Relaxed surfaces of AgBa2O3 (Immm)

Miller indices refer to the conventional cell with roughly a = 3.8 Å, b = 4.3 Å, c = 13.7 Å. A slab's termination, or an adsorbate's site, needn't be the most stable one. Unless it was free, the lattice is the bulk crystal's, which may come from another functional.

A (110) slab with OH added as an adsorbate (8 Ag, 16 Ba, 1 H and 25 O atoms, net moment 1 μB), relaxed in r2SCAN with the first 13 atoms held:
50
Lattice="7.3374 0 0 -2.8971 10.5169 0 0 0 27.1071" pbc="T T F"
O 2.754 6.602 7.058
Ba 4.204 4.878 8.037
Ba 0.526 6.368 8.035
Ba 5.572 1.221 8.131
Ag 1.214 2.813 8.09
Ag 3.43 8.176 8.102
Ba -0.798 10.05 8.149
O 3.136 1.979 8.185
O -0.707 3.629 8.167
O -1.988 7.393 8.236
O 1.522 9.014 8.243
O 4.096 9.713 9.238
O 1.92 4.579 9.563
Ag 0.302 0.724 10.816
O 5.645 1.534 10.785
O 4.44 5.168 10.841
O -0.634 10.35 10.798
Ba 3.2 2.579 10.886
Ba -0.427 4.098 10.854
Ag 2.523 5.989 10.865
O 0.594 6.786 10.852
Ba -1.873 7.832 10.914
Ba 1.836 9.388 10.934
O 3.128 7.382 12.208
O 0.92 2.238 12.325
Ba 2.23 0.273 13.723
Ba 5.942 1.814 13.729
O 3.498 2.897 13.737
Ag 1.557 3.704 13.744
O -0.374 4.518 13.742
Ba 4.515 5.556 13.731
Ba 0.842 7.106 13.723
O -1.578 8.12 13.759
Ag 3.762 8.943 13.762
O 1.785 9.826 13.756
O 2.192 5.206 15.129
O 4.415 10.474 15.327
O 2.533 0.631 16.373
O 6.044 2.243 16.376
O 4.735 5.895 16.387
O 0.87 7.543 16.378
Ag 0.63 1.475 16.502
Ag 2.806 6.711 16.492
Ba -1.553 8.459 16.53
Ba 2.013 10.083 16.529
Ba 3.551 3.231 16.576
Ba -0.179 4.777 16.575
O 1.3 3.065 17.527
O 3.49 8.328 17.884
H 3.307 7.943 18.744

A (110) slab with O added as an adsorbate (8 Ag, 16 Ba and 25 O atoms), relaxed in r2SCAN with the first 13 atoms held:
49
Lattice="7.3374 0 0 -2.8971 10.5169 0 0 0 27.1071" pbc="T T F"
O 2.754 6.602 7.058
Ba 4.204 4.878 8.037
Ba 0.526 6.368 8.035
Ba 5.572 1.221 8.131
Ag 1.214 2.813 8.09
Ag 3.43 8.176 8.102
Ba -0.798 10.05 8.149
O 3.136 1.979 8.185
O -0.707 3.629 8.167
O -1.988 7.393 8.236
O 1.522 9.014 8.243
O 4.096 9.713 9.238
O 1.92 4.579 9.563
Ag 0.311 0.745 10.824
O 5.635 1.565 10.798
Ba -0.425 4.094 10.842
O -0.612 10.346 10.822
Ba 3.192 2.569 10.878
O 4.433 5.173 10.882
Ag 2.517 5.992 10.871
O 0.596 6.79 10.864
Ba -1.87 7.868 10.901
Ba 1.859 9.413 10.931
O 3.128 7.389 12.215
O 0.951 2.318 12.403
Ba 2.219 0.284 13.713
Ba 5.95 1.856 13.705
O 3.489 2.93 13.737
Ag 1.566 3.725 13.741
O -0.35 4.54 13.731
Ba 4.511 5.581 13.675
Ba 0.848 7.129 13.718
O -1.575 8.123 13.811
Ag 3.762 8.952 13.817
O 1.801 9.896 13.78
O 2.194 5.148 15.036
O 4.428 10.511 15.382
O 4.689 6.07 16.347
O 2.564 0.699 16.387
O 6.077 2.315 16.375
Ag 2.77 6.957 16.425
O 0.914 7.821 16.372
Ag 0.66 1.53 16.514
Ba 1.992 10.231 16.474
Ba 3.58 3.36 16.64
Ba -0.117 4.802 16.616
Ba -1.481 8.497 16.584
O 1.353 3.091 17.559
O 5.236 6.139 17.721

A (110) slab with O added as an adsorbate (8 Ag, 16 Ba and 25 O atoms), relaxed in r2SCAN with the first 13 atoms held:
49
Lattice="7.3374 0 0 -2.8971 10.5169 0 0 0 27.1071" pbc="T T F"
O 2.754 6.602 7.058
Ba 4.204 4.878 8.037
Ba 0.526 6.368 8.035
Ba 5.572 1.221 8.131
Ag 1.214 2.813 8.09
Ag 3.43 8.176 8.102
Ba -0.798 10.05 8.149
O 3.136 1.979 8.185
O -0.707 3.629 8.167
O -1.988 7.393 8.236
O 1.522 9.014 8.243
O 4.096 9.713 9.238
O 1.92 4.579 9.563
Ag 0.309 0.745 10.835
O 5.667 1.547 10.797
Ba -0.428 4.109 10.847
O 4.443 5.167 10.842
O 0.596 6.795 10.845
O -0.641 10.38 10.808
Ba 3.207 2.581 10.883
Ag 2.525 5.991 10.864
Ba -1.873 7.842 10.921
Ba 1.841 9.393 10.941
O 3.13 7.379 12.212
O 0.939 2.288 12.373
Ba 2.237 0.26 13.748
Ba 5.924 1.803 13.749
O 3.465 2.898 13.722
Ag 1.547 3.699 13.75
O -0.361 4.511 13.723
Ba 4.514 5.545 13.729
Ba 0.841 7.108 13.718
O -1.575 8.11 13.744
O 1.788 9.818 13.733
Ag 3.77 8.945 13.758
O 2.183 5.166 15.149
O 7.318 0.003 15.283
O 2.513 0.661 16.378
O 6.039 2.28 16.365
O 4.696 5.887 16.359
Ag 2.812 6.69 16.43
O 0.922 7.484 16.354
Ag 0.617 1.502 16.492
Ba 3.536 3.211 16.632
Ba -0.184 4.792 16.615
Ba -1.584 8.48 16.565
Ba 2.045 10.048 16.569
O 3.46 8.214 17.486
O 1.272 3.071 17.552

A (110) slab with O2H added as an adsorbate (8 Ag, 16 Ba, 1 H and 26 O atoms, net moment 1 μB), relaxed in r2SCAN with the first 13 atoms held:
51
Lattice="7.3374 0 0 -2.8971 10.5169 0 0 0 27.1071" pbc="T T F"
O 2.754 6.602 7.058
Ba 4.204 4.878 8.037
Ba 0.526 6.368 8.035
Ba 5.572 1.221 8.131
Ag 1.214 2.813 8.09
Ag 3.43 8.176 8.102
Ba -0.798 10.05 8.149
O 3.136 1.979 8.185
O -0.707 3.629 8.167
O -1.988 7.393 8.236
O 1.522 9.014 8.243
O 4.096 9.713 9.238
O 1.92 4.579 9.563
Ag 0.303 0.725 10.816
O 5.645 1.535 10.786
O 4.44 5.168 10.845
O -0.632 10.35 10.799
Ba 3.2 2.579 10.886
Ba -0.428 4.098 10.854
Ag 2.523 5.989 10.866
O 0.595 6.786 10.851
Ba -1.872 7.833 10.914
Ba 1.838 9.389 10.933
O 3.128 7.383 12.209
O 0.922 2.243 12.33
Ba 2.229 0.268 13.722
Ba 5.942 1.813 13.727
O 3.495 2.894 13.735
Ag 1.555 3.701 13.742
O -0.375 4.516 13.745
Ba 4.517 5.561 13.735
Ba 0.846 7.109 13.724
O -1.578 8.116 13.757
Ag 3.763 8.942 13.768
O 1.788 9.834 13.761
O 2.188 5.195 15.115
O 4.414 10.472 15.334
O 2.54 0.628 16.368
O 6.045 2.241 16.378
O 4.732 5.891 16.409
O 0.89 7.568 16.363
Ag 0.633 1.475 16.503
Ag 2.807 6.7 16.496
Ba 2.011 10.092 16.536
Ba 3.552 3.232 16.571
Ba -0.175 4.781 16.578
Ba -1.546 8.465 16.55
O 1.303 3.069 17.523
O 3.36 8.302 17.953
O 4.427 8.056 18.909
H 4.078 7.307 19.404

A (110) slab with O2H added as an adsorbate (8 Ag, 16 Ba, 1 H and 26 O atoms, net moment 1 μB), relaxed in r2SCAN with the first 13 atoms held:
51
Lattice="7.3374 0 0 -2.8971 10.5169 0 0 0 27.1071" pbc="T T F"
O 2.754 6.602 7.058
Ba 4.204 4.878 8.037
Ba 0.526 6.368 8.035
Ba 5.572 1.221 8.131
Ag 1.214 2.813 8.09
Ag 3.43 8.176 8.102
Ba -0.798 10.05 8.149
O 3.136 1.979 8.185
O -0.707 3.629 8.167
O -1.988 7.393 8.236
O 1.522 9.014 8.243
O 4.096 9.713 9.238
O 1.92 4.579 9.563
Ag 0.306 0.721 10.812
O 5.644 1.532 10.79
Ba -0.422 4.098 10.848
O 4.442 5.171 10.835
O -0.627 10.339 10.795
Ba 3.201 2.574 10.88
Ag 2.521 5.986 10.874
O 0.591 6.784 10.884
Ba -1.872 7.834 10.913
Ba 1.842 9.384 10.935
O 3.127 7.377 12.222
O 0.929 2.24 12.323
Ba 2.238 0.262 13.718
Ba 5.952 1.816 13.701
O 3.512 2.886 13.725
Ag 1.567 3.693 13.729
O -0.362 4.515 13.727
Ba 4.534 5.546 13.705
Ba 0.842 7.111 13.751
O -1.565 8.119 13.799
Ag 3.766 8.928 13.784
O 1.785 9.805 13.767
O 2.202 5.182 15.1
O 4.44 10.476 15.32
O 4.77 5.914 16.337
O 2.537 0.646 16.358
O 6.055 2.25 16.361
Ag 2.829 6.658 16.448
Ag 0.647 1.485 16.484
Ba 2.05 10.229 16.543
Ba 3.557 3.252 16.58
Ba -0.176 4.772 16.591
O 0.856 7.463 16.551
Ba -1.608 8.468 16.592
O 1.317 3.065 17.508
O 3.346 8.259 17.821
H 1.457 7.985 17.938
O 2.114 8.444 18.585

A (110) slab (8 Ag, 16 Ba and 24 O atoms), relaxed in r2SCAN with the first 13 atoms held:
48
Lattice="7.3374 0 0 -2.8971 10.5169 0 0 0 27.1071" pbc="T T F"
O 2.754 6.602 7.058
Ba 4.204 4.878 8.037
Ba 0.526 6.368 8.035
Ba 5.572 1.221 8.131
Ag 1.214 2.813 8.09
Ag 3.43 8.176 8.102
Ba -0.798 10.05 8.149
O 3.136 1.979 8.185
O -0.707 3.629 8.167
O -1.988 7.393 8.236
O 1.522 9.014 8.243
O 4.096 9.713 9.238
O 1.92 4.579 9.563
Ag 0.308 0.739 10.822
O 5.628 1.558 10.803
Ba -0.434 4.1 10.844
O -0.608 10.343 10.816
Ba 3.192 2.575 10.874
O 4.438 5.173 10.857
Ag 2.527 5.987 10.875
O 0.604 6.783 10.877
Ba -1.864 7.853 10.905
Ba 1.859 9.406 10.923
O 3.143 7.385 12.219
O 0.939 2.319 12.391
Ba 2.22 0.3 13.69
Ba 5.944 1.855 13.706
O 3.477 2.92 13.734
Ag 1.556 3.718 13.734
Ba 0.886 7.129 13.732
O -0.355 4.531 13.754
Ba 4.518 5.604 13.76
O -1.546 8.148 13.809
Ag 3.773 8.962 13.794
O 1.793 9.873 13.801
O 2.164 5.128 15.036
O 4.424 10.506 15.376
O 2.563 0.691 16.366
O 6.068 2.314 16.377
O 4.788 6.074 16.436
O 0.943 7.716 16.427
Ag 0.652 1.529 16.512
Ag 2.866 6.89 16.512
Ba -1.492 8.478 16.484
Ba 1.979 10.168 16.458
Ba 3.558 3.336 16.574
Ba -0.119 4.828 16.571
O 1.33 3.106 17.55

A (110) slab (8 Ag, 16 Ba and 24 O atoms), relaxed in r2SCAN:
48
Lattice="7.3374 0 0 -2.8971 10.5169 0 0 0 27.1071" pbc="T T F"
O 2.76 6.591 8.31
Ag 1.219 2.812 9.333
Ba 4.211 4.87 9.288
Ba 0.53 6.366 9.287
Ag 3.435 8.168 9.349
Ba 5.575 1.216 9.382
O 3.139 1.979 9.423
O -0.7 3.625 9.407
Ba -0.792 10.046 9.4
O -1.98 7.389 9.477
O 1.526 9.008 9.487
O 4.101 9.706 10.488
O 1.922 4.57 10.821
Ag 0.312 0.735 12.071
O 5.635 1.556 12.051
Ba 3.198 2.572 12.123
Ba -0.432 4.096 12.094
O 4.444 5.171 12.11
Ag 2.532 5.983 12.125
O 0.611 6.782 12.13
O -0.604 10.346 12.067
Ba -1.854 7.843 12.152
Ba 1.861 9.399 12.17
O 3.151 7.385 13.462
O 0.944 2.313 13.645
Ba 2.233 0.299 14.937
Ba 5.949 1.854 14.955
O 3.484 2.916 14.977
Ag 1.562 3.715 14.982
O -0.349 4.527 14.997
Ba 4.527 5.601 15.013
Ba 0.896 7.125 14.984
Ag 3.782 8.963 15.036
O 1.801 9.869 15.04
O -1.541 8.142 15.056
O 2.173 5.128 16.286
O 4.434 10.509 16.619
O 2.569 0.689 17.62
O 6.074 2.309 17.63
O 4.794 6.073 17.7
O 0.956 7.718 17.685
Ba -1.481 8.482 17.725
Ba 1.989 10.169 17.707
Ag 0.659 1.53 17.758
Ba 3.565 3.332 17.82
Ba -0.116 4.828 17.819
Ag 2.875 6.886 17.774
O 1.335 3.107 18.797

A (001) slab (4 Ag, 8 Ba and 12 O atoms), relaxed in r2SCAN:
24
Lattice="5.7079 0 0 -0.7859 5.6535 0 0 0 26.8239" pbc="T T F"
O 0 0 7.93
O 2.461 2.827 7.93
Ba 2.854 0 8.031
Ba -0.393 2.827 8.031
Ag 0 0 10.035
O 4.084 1.413 9.986
Ag 2.461 2.827 10.035
O 0.838 4.24 9.986
Ba 2.854 0 12.024
Ba -0.393 2.827 12.024
O 0 0 12.179
O 2.461 2.827 12.179
O 2.854 0 14.645
O -0.393 2.827 14.645
Ba 0 0 14.8
Ba 2.461 2.827 14.8
Ag 2.854 0 16.789
O 1.23 1.413 16.838
Ag -0.393 2.827 16.789
O 3.691 4.24 16.838
Ba 0 0 18.793
Ba 2.461 2.827 18.793
O 2.854 0 18.894
O -0.393 2.827 18.894

A (121) slab (12 Ag, 24 Ba and 36 O atoms), relaxed in r2SCAN:
72
Lattice="7.3374 0 0 0.9826 16.078 0 0 0 26.3496" pbc="T T F"
Ba 0.646 3.344 8.059
Ba 4.806 11.383 8.059
O 2.916 4.33 8.445
O 7.076 12.369 8.445
Ag 4.947 4.865 8.501
Ag 1.769 12.904 8.501
O 6.914 0.843 8.659
O 3.737 8.882 8.659
O 6.938 5.513 8.857
O 3.761 13.552 8.857
Ba 2.168 6.808 9.142
Ba 6.328 14.847 9.142
Ba 5.863 8.031 9.772
Ba 2.685 16.07 9.772
O 4.141 0.894 10.31
O 0.963 8.933 10.31
Ag 6.092 1.766 10.374
Ag 2.914 9.805 10.374
O 0.697 2.663 10.622
O 4.405 5.941 10.565
O 4.857 10.702 10.622
O 1.228 13.98 10.565
Ba 3.158 3.541 10.972
Ba 7.318 11.58 10.972
Ba 6.8 4.996 11.557
Ba 3.623 13.035 11.557
O 1.909 5.973 12.002
O 6.069 14.012 12.002
O 5.469 2.72 12.239
O 2.291 10.759 12.239
Ag 3.812 6.763 12.306
Ag 7.972 14.802 12.306
O 5.739 7.537 12.526
O 2.562 15.576 12.526
Ba 4.07 0.417 12.923
Ba 0.892 8.456 12.923
Ba 0.436 1.885 13.426
Ba 4.596 9.924 13.426
O 2.926 2.805 13.824
O 7.086 10.844 13.824
Ag 4.854 3.578 14.043
Ag 1.676 11.617 14.043
O 3.197 7.621 14.11
O 7.357 15.66 14.11
O 6.756 4.368 14.347
O 3.579 12.407 14.347
Ba 1.866 5.345 14.793
Ba 6.025 13.384 14.793
Ba 5.508 6.801 15.377
Ba 2.33 14.84 15.377
O 0.631 7.678 15.728
O 4.791 15.717 15.728
O 4.261 4.4 15.784
O 1.083 12.439 15.784
Ag 5.751 0.536 15.975
O 0.365 1.408 16.04
Ag 2.574 8.575 15.975
O 4.525 9.447 16.04
Ba 2.803 2.31 16.577
Ba 6.963 10.35 16.577
Ba 6.498 3.533 17.208
Ba 3.32 11.572 17.208
O 1.728 4.828 17.492
O 5.888 12.867 17.492
O 4.929 1.459 17.691
O 1.752 9.498 17.691
Ag 3.719 5.477 17.848
Ag 7.879 13.516 17.848
O 5.75 6.011 17.905
O 2.572 14.05 17.905
Ba 0.683 6.997 18.291
Ba 4.843 15.036 18.291

A (112) slab (8 Ag, 16 Ba and 24 O atoms), relaxed in r2SCAN with the first 22 atoms held:
48
Lattice="7.3374 0 0 0.6114 11.3994 0 0 0 26.2317" pbc="T T F"
Ba 6.613 0.432 11.276
O 6.636 3.289 11.331
Ba 6.919 6.132 11.276
O 6.942 8.989 11.331
O 1.894 4.776 11.812
O 2.2 10.475 11.812
O 4.184 0.563 12.293
Ba 4.207 3.419 12.348
O 4.49 6.262 12.293
Ba 4.513 9.119 12.348
Ag 2.22 0.668 13.116
Ag 2.526 6.368 13.116
O 0.256 0.773 13.938
Ba 0.539 3.616 13.884
O 0.562 6.473 13.938
Ba 0.844 9.316 13.884
O 2.852 2.26 14.42
O 3.157 7.96 14.42
O 5.447 3.746 14.901
O 5.753 9.446 14.901
Ba 5.164 0.904 14.956
Ba 5.47 6.603 14.956
Ag 6.608 0.4 8.161
O 5.475 10.831 8.164
Ba 5.948 8.409 8.634
Ba 5.651 3.437 8.803
O 5.491 5.798 9.034
O 0.66 1.514 9.234
O 0.918 7.452 9.395
Ba 2.932 0.264 9.568
O 3.334 3.098 9.83
Ba 3.118 6.07 9.764
O 3.49 8.766 9.925
Ag 1.313 3.167 10.496
Ag 1.553 8.93 10.568
Ag 3.433 3.868 15.736
Ag 3.804 9.505 15.664
O 1.868 9.669 16.307
O 1.412 3.938 16.401
Ba 1.628 0.966 16.468
Ba 1.814 6.771 16.664
O 4.439 10.983 16.837
O 4.086 5.522 16.998
O 6.593 1.238 17.198
Ba 6.432 3.598 17.429
Ba 6.747 10.026 17.597
Ag 5.476 6.635 18.071
O 7.219 7.604 18.067

A (132) slab (8 Ag, 16 Ba and 24 O atoms), relaxed in r2SCAN with the first 20 atoms held:
48
Lattice="7.3374 0 0 3.2027 11.3076 0 0 0 25.9292" pbc="T T F"
O 1.89 5.013 11.042
Ba 7.29 10.714 11.069
Ag 3.854 5.731 11.456
Ba 0.418 0.748 11.844
O 5.819 6.449 11.871
O 9.603 9.697 12.114
O 2.847 1.636 12.356
Ba 8.247 7.338 12.384
Ag 4.812 2.354 12.771
O 6.776 3.073 13.186
Ba 4.578 8.679 13.158
O 3.223 6.32 13.428
Ba 1.867 3.961 13.698
O 7.007 9.567 13.671
Ag 8.971 10.285 14.086
Ba 5.536 5.302 14.473
O 3.598 11.003 14.5
O 4.18 2.943 14.743
Ba 2.824 0.584 15.013
O 7.964 6.19 14.985
Ba 4.839 11.007 8.038
O 7.329 5.661 8.381
O 3.683 8.671 8.352
Ba 2.211 6.443 8.45
O 3.903 0.569 8.641
Ag 5.939 1.037 8.799
O 0.604 1.618 9.249
Ba 5.913 7.422 9.242
O 4.394 5.14 9.577
Ba 3.091 2.794 9.768
O 8.425 8.352 9.914
Ba 6.822 4.089 10.204
Ag 2.944 9.178 10.18
O 4.823 9.948 10.584
O 5.361 1.792 10.94
Ag 2.53 6.948 15.397
O 4.426 7.805 15.666
Ba 6.426 1.966 15.797
O 8.359 10.952 15.972
Ba 6.871 8.727 16.353
O 1.68 3.159 16.734
Ag 3.728 3.744 16.968
O 5.753 4.235 16.951
Ba 3.218 9.681 17.051
O 9.033 7.567 17.223
O 5.48 10.642 17.463
Ba 7.912 5.218 17.601
Ag 1.989 1.344 17.789

A (114) slab (12 Ag, 24 Ba and 36 O atoms), relaxed in r2SCAN:
72
Lattice="9.0516 0 0 2.6082 11.1139 0 0 0 28.81" pbc="T T F"
Ag 0.683 0.128 8.554
O 4.587 9.758 8.641
Ba 5.961 1.147 8.817
Ba 7.305 6.872 8.809
O 6.465 3.791 8.918
O 7.853 9.443 8.93
O 8.399 1.61 9.109
Ba 3.26 7.678 9.091
Ba 2.221 2.921 9.211
O 9.717 7.316 9.221
O 2.935 5.124 9.651
Ag 8.096 3.476 10.027
Ag 9.424 9.106 10.097
O 4.047 1.913 10.679
Ba 6.107 10.156 10.688
O 5.507 7.422 10.773
Ba 5.01 4.688 10.958
O 7.691 5.213 10.991
O 8.95 10.831 11.041
O 9.715 3.147 11.316
Ba 10.207 5.966 11.398
O 11.038 8.776 11.362
Ba 8.806 0.499 11.569
Ag 5.63 1.562 12.204
Ag 7.048 7.111 12.219
Ba 2.57 2.739 13.124
Ba 3.878 8.293 13.096
O 4.387 11.095 13.139
O 3.083 5.524 13.161
O 6.445 9.04 13.35
O 5.126 3.438 13.417
Ba 7.824 4.015 13.51
Ba 9.097 9.566 13.457
O 7.3 1.233 13.635
O 8.59 6.777 13.667
Ag 4.676 5.169 14.405
Ag 5.98 10.726 14.405
O 9.814 3.561 15.143
O 11.104 9.105 15.175
Ba 1.528 6.323 15.3
Ba 0.255 0.772 15.353
O 4.227 6.9 15.393
O 2.907 1.298 15.46
O 6.269 4.815 15.649
Ba 5.474 2.045 15.714
Ba 6.782 7.599 15.686
O 7.574 10.357 15.671
Ag 2.305 3.227 16.591
Ag 3.723 8.776 16.606
Ba 9.598 9.839 17.241
O 7.366 1.563 17.448
Ba 8.197 4.373 17.412
O 8.689 7.191 17.494
O 1.662 5.126 17.819
O 3.011 10.621 17.769
Ba 4.342 5.65 17.852
O 3.845 2.916 18.037
Ba 3.246 0.182 18.123
O 5.306 8.425 18.131
Ag 8.98 1.233 18.713
Ag 10.308 6.863 18.783
O 6.417 5.214 19.159
O 8.687 3.022 19.589
Ba 7.131 7.417 19.599
Ba 6.093 2.66 19.719
O 10.005 8.728 19.702
O 1.499 0.895 19.88
O 2.887 6.547 19.892
Ba 2.047 3.466 20.001
Ba 3.392 9.192 19.993
O 4.766 0.58 20.169
Ag 8.67 10.21 20.256

A (130) slab (16 Ag, 32 Ba and 48 O atoms), relaxed in r2SCAN:
96
Lattice="9.0516 0 0 2.0886 17.9823 0 0 0 26.5211" pbc="T T F"
O 5.111 14.605 8.29
Ag 10.081 9.008 8.497
Ag 8.996 0.061 8.639
Ba 3.362 3.128 8.704
Ba 6.594 6.019 8.683
Ba 4.496 12.2 8.656
Ba 7.553 14.918 8.673
O 1.456 1.525 8.822
O 8.413 7.681 8.764
O 2.502 10.525 8.766
O 9.448 16.748 8.824
O 6.141 3.221 9.097
O 7.301 12.173 9.219
Ag 3.472 6.26 9.821
Ba 5.873 0.592 9.92
Ba 8.791 3.216 9.908
O 1.945 4.802 9.928
O 5.096 7.605 9.927
Ba 6.998 9.59 9.92
Ba 9.9 12.147 9.926
Ag 4.489 15.289 10.014
O 2.992 13.881 10.098
O 6.057 16.626 10.108
O 8.443 0.664 10.778
O 9.539 9.637 10.785
Ag 5.659 3.811 11.148
Ba 9.358 6.958 11.128
Ba 3.206 9.503 11.086
Ba 2.113 0.551 11.2
O 4.018 2.344 11.176
O 7.313 5.255 11.152
O 5.122 11.339 11.224
Ag 6.741 12.758 11.226
Ba 10.326 15.891 11.163
O 8.326 14.218 11.25
O 3.911 15.91 11.901
O 2.869 6.966 12.018
Ag 7.986 1.198 12.644
O 0.477 2.576 12.568
Ba 2.543 4.33 12.562
Ba 5.536 6.981 12.564
O 7.503 8.795 12.572
Ag 9.059 10.151 12.635
O 1.543 11.537 12.599
Ba 3.591 13.219 12.647
Ba 6.609 15.926 12.647
O 8.533 17.796 12.589
O 5.187 4.357 13.238
O 6.234 13.31 13.283
Ba 4.811 1.742 13.874
Ba 7.829 4.449 13.874
O 0.826 6.13 13.922
Ag 2.361 7.517 13.886
O 3.918 8.872 13.949
Ag 3.434 16.469 13.877
O 4.976 17.854 13.932
Ba 5.885 10.687 13.957
Ba 8.878 13.337 13.959
O 1.892 15.092 13.953
O 8.552 10.701 14.503
O 7.51 1.757 14.62
O 3.095 3.449 15.271
Ag 4.679 4.91 15.295
O 6.298 6.329 15.297
O 7.402 15.323 15.345
Ba 9.308 17.117 15.321
Ba 1.095 1.776 15.358
Ba 8.215 8.164 15.435
Ba 2.062 10.709 15.393
O 4.108 12.412 15.369
Ag 5.761 13.856 15.373
O 1.881 8.031 15.736
O 2.978 17.004 15.743
O 5.363 1.042 16.413
O 8.429 3.786 16.423
Ag 6.931 2.379 16.507
Ba 1.521 5.521 16.595
Ba 4.423 8.078 16.601
O 6.325 10.063 16.594
O 9.475 12.866 16.593
Ba 2.629 14.452 16.613
Ba 5.548 17.076 16.601
Ag 7.948 11.407 16.7
O 4.119 5.494 17.302
O 5.28 14.446 17.424
O 1.973 0.919 17.697
O 9.964 16.142 17.7
Ba 3.868 2.749 17.848
O 8.919 7.142 17.755
O 3.008 9.986 17.757
Ba 4.827 11.648 17.838
Ba 8.058 14.539 17.817
Ba 6.924 5.467 17.865
Ag 2.424 17.607 17.882
Ag 1.34 8.659 18.024
O 6.31 3.063 18.231
